Relaxed structures from a DFT study of the hcp Ru(0001) / 7 atomic planes of Ta-terminated rock-salt TaN(111) / hcp Ru(0001) junction

They can include metastable forms and reference structures, such as a clean host or a free molecule. Learned potentials proposed many of the starting structures, and made any amorphous part.

The stack (N9Ru40Ta12), relaxed in r2SCAN under constraints:
61
Lattice="5.4007 0 0 -2.7003 4.6771 0 0 0 43" pbc="T T F"
Ru 0 1.559 6.5
Ru 2.7 1.559 6.5
Ru -1.35 3.898 6.5
Ru 1.35 3.898 6.5
Ru 0 0 8.633
Ru 2.7 0 8.633
Ru -1.35 2.339 8.633
Ru 1.35 2.339 8.633
Ru 0.001 1.562 10.771
Ru 2.691 1.562 10.756
Ru -1.347 3.892 10.754
Ru 1.356 3.907 10.756
Ru 2.7 0.002 12.881
Ru 4.03 2.312 12.876
Ru 1.338 2.372 12.87
Ru -2.665 4.677 12.878
Ru -1.266 3.81 15.034
Ru 1.39 4.02 15.039
Ru 2.572 1.538 15.051
Ru 0.006 1.561 15.051
Ta 3.664 1.544 17.243
Ta 0.88 0.056 17.25
Ta 0.898 3.062 17.262
N 2.765 3.124 18.386
N -0.011 4.647 18.559
N -0.05 1.592 18.683
Ta 1.851 1.662 19.734
Ta 1.86 4.55 19.777
Ta -1.044 3.128 19.914
N 0.861 0.221 21.072
N 3.547 1.361 21.062
N 0.854 3.101 21.063
Ta 2.753 3.126 22.218
Ta -0.149 1.683 22.381
Ta -0.15 4.558 22.385
N 1.743 1.598 23.453
N 1.728 4.652 23.549
N -1.058 3.114 23.771
Ta 0.802 0.061 24.88
Ta 3.438 1.523 24.896
Ta 0.82 3.076 24.88
Ru -0.874 1.598 27.089
Ru 1.695 1.568 27.085
Ru 3.009 3.798 27.105
Ru 0.269 3.998 27.096
Ru 0.361 0.76 29.263
Ru 3.066 0.82 29.268
Ru -1.006 3.131 29.251
Ru 1.66 3.131 29.265
Ru 1.695 1.571 31.371
Ru 4.405 1.57 31.382
Ru 0.341 3.917 31.384
Ru 3.042 3.903 31.387
Ru 0.346 0.795 33.507
Ru 3.047 0.795 33.507
Ru -1.004 3.133 33.507
Ru 1.697 3.133 33.507
Ru 1.697 1.574 35.64
Ru 4.397 1.574 35.64
Ru 0.346 3.913 35.64
Ru 3.047 3.913 35.64

The stack (N9Ru40Ta12), relaxed in r2SCAN under constraints:
61
Lattice="5.4007 0 0 -2.7003 4.6771 0 0 0 43" pbc="T T F"
Ru 0 1.559 6.5
Ru 2.7 1.559 6.5
Ru -1.35 3.898 6.5
Ru 1.35 3.898 6.5
Ru 0 0 8.633
Ru 2.7 0 8.633
Ru -1.35 2.339 8.633
Ru 1.35 2.339 8.633
Ru 0.001 1.561 10.771
Ru 2.71 1.562 10.756
Ru -1.355 3.908 10.756
Ru 1.348 3.892 10.754
Ru 2.701 0.003 12.881
Ru 1.371 2.313 12.876
Ru -1.337 2.373 12.871
Ru 2.666 4.676 12.877
Ru 1.27 3.809 15.035
Ru -1.39 4.023 15.04
Ru 2.831 1.535 15.05
Ru -0.004 1.564 15.05
Ta 1.74 1.55 17.242
Ta 4.524 0.058 17.252
Ta -0.891 3.066 17.26
N 2.642 3.127 18.386
N 0.016 4.654 18.561
N 0.051 1.596 18.683
Ta 3.553 1.673 19.738
Ta -1.857 4.558 19.775
Ta 1.048 3.135 19.915
N 4.546 0.227 21.068
N 1.855 1.366 21.064
N -0.85 3.104 21.065
Ta 2.652 3.132 22.22
Ta 0.152 1.679 22.389
Ta 0.157 4.558 22.378
N 3.657 1.602 23.452
N -1.719 4.652 23.551
N 1.061 3.12 23.771
Ta 4.602 0.067 24.879
Ta 1.965 1.526 24.896
Ta -0.815 3.079 24.88
Ru 0.879 1.611 27.089
Ru 3.711 1.574 27.086
Ru 2.398 3.807 27.104
Ru -0.268 4.007 27.098
Ru -0.354 0.769 29.263
Ru 2.34 0.831 29.269
Ru -1.656 3.14 29.266
Ru 1.012 3.14 29.252
Ru 1.001 1.581 31.382
Ru 3.711 1.58 31.371
Ru -0.336 3.927 31.384
Ru 2.365 3.911 31.387
Ru -0.34 0.804 33.508
Ru 2.36 0.804 33.508
Ru -1.69 3.143 33.508
Ru 1.01 3.143 33.508
Ru 1.01 1.584 35.64
Ru 3.711 1.584 35.64
Ru -0.34 3.922 35.64
Ru 2.36 3.922 35.64

The stack (N9Ru40Ta12), relaxed in r2SCAN under constraints:
61
Lattice="5.4007 0 0 -2.7003 4.6771 0 0 0 43" pbc="T T F"
Ru 0 1.559 6.5
Ru 2.7 1.559 6.5
Ru -1.35 3.898 6.5
Ru 1.35 3.898 6.5
Ru 0 0 8.633
Ru 2.7 0 8.633
Ru -1.35 2.339 8.633
Ru 1.35 2.339 8.633
Ru 0.004 1.553 10.751
Ru 2.706 1.57 10.756
Ru -1.35 3.901 10.771
Ru 1.343 3.9 10.758
Ru 2.687 0.031 12.865
Ru -1.313 2.338 12.875
Ru 1.348 2.338 12.885
Ru 2.681 4.653 12.886
Ru 0.083 1.476 15.039
Ru 2.735 1.689 15.03
Ru 1.221 3.883 15.045
Ru -1.342 3.89 15.053
Ta 2.259 0.697 17.242
Ta 2.322 3.855 17.23
Ta -0.466 2.362 17.289
N 4.091 0.729 18.434
N 1.404 2.292 18.524
N -1.441 4.022 18.681
Ta 0.451 3.913 19.698
Ta 3.266 2.29 19.765
Ta 0.324 0.909 19.909
N 2.24 0.803 20.999
N 2.232 3.819 21.019
N -0.527 2.65 21.165
Ta 4.099 0.88 22.214
Ta 1.252 2.323 22.327
Ta -1.492 4.163 22.419
N 0.411 4.031 23.448
N 3.083 2.452 23.548
N 0.283 0.966 23.764
Ta 2.165 0.895 24.871
Ta -0.557 2.572 24.875
Ta 2.091 4.034 24.894
Ru 4.364 1.618 27.101
Ru 1.625 1.821 27.089
Ru -2.22 4.099 27.083
Ru 0.346 4.072 27.078
Ru 0.349 0.957 29.245
Ru 3.016 0.955 29.258
Ru -0.986 3.261 29.257
Ru 1.72 3.323 29.261
Ru 1.696 1.741 31.378
Ru 4.396 1.727 31.381
Ru -2.34 4.073 31.374
Ru 0.349 4.073 31.363
Ru 0.351 0.957 33.5
Ru 3.052 0.957 33.5
Ru -0.999 3.296 33.5
Ru 1.701 3.296 33.5
Ru -0.999 1.737 35.633
Ru 1.701 1.737 35.633
Ru -2.349 4.076 35.633
Ru 0.351 4.076 35.633

One of the parted halves (N9Ru20Ta12), relaxed in r2SCAN with the first 8 atoms held:
41
Lattice="5.4007 0 0 -2.7003 4.6771 0 0 0 43" pbc="T T F"
Ru 0 1.559 6.5
Ru 2.7 1.559 6.5
Ru -1.35 3.898 6.5
Ru 1.35 3.898 6.5
Ru 0 0 8.633
Ru 2.7 0 8.633
Ru -1.35 2.339 8.633
Ru 1.35 2.339 8.633
Ru 0.001 1.56 10.771
Ru 2.711 1.561 10.757
Ru -1.355 3.908 10.756
Ru 1.348 3.892 10.755
Ru 2.702 0 12.882
Ru 1.373 2.312 12.871
Ru -1.336 2.374 12.874
Ru 2.668 4.674 12.88
Ru 2.835 1.534 15.045
Ru 0.003 1.568 15.048
Ru 1.273 3.805 15.033
Ru -1.388 4.022 15.048
Ta 4.525 0.068 17.243
Ta 1.747 1.569 17.246
Ta -0.88 3.072 17.264
N 2.672 3.157 18.368
N 0.023 4.636 18.555
N 0.059 1.502 18.682
Ta 3.561 1.643 19.705
Ta -1.807 4.488 19.849
Ta 1.068 3.058 19.858
N 4.453 0.124 20.966
N 1.86 1.341 21.125
N -0.732 2.963 21.141
Ta 2.717 3.1 22.181
Ta 0.071 1.325 22.45
Ta 0.194 4.502 22.45
N 3.589 1.591 23.492
N 1.033 2.827 23.613
N -1.599 4.432 23.598
Ta 1.926 4.476 24.689
Ta 1.959 1.322 24.845
Ta -0.766 2.873 24.837

One of the parted halves (Ru20), relaxed in r2SCAN with the first 8 atoms held:
20
Lattice="5.4007 0 0 -2.7003 4.6771 0 0 0 43" pbc="T T F"
Ru -0.34 0.804 33.508
Ru 2.36 0.804 33.508
Ru -1.69 3.143 33.508
Ru 1.01 3.143 33.508
Ru 1.01 1.584 35.64
Ru 3.711 1.584 35.64
Ru -0.34 3.922 35.64
Ru 2.36 3.922 35.64
Ru 1.012 1.584 27.172
Ru 3.713 1.583 27.171
Ru -0.337 3.921 27.172
Ru 2.361 3.921 27.172
Ru -0.338 0.805 29.225
Ru 2.362 0.805 29.225
Ru -1.688 3.143 29.225
Ru 1.012 3.144 29.224
Ru 1.011 1.579 31.374
Ru 3.712 1.579 31.374
Ru -0.339 3.918 31.374
Ru 2.361 3.918 31.374
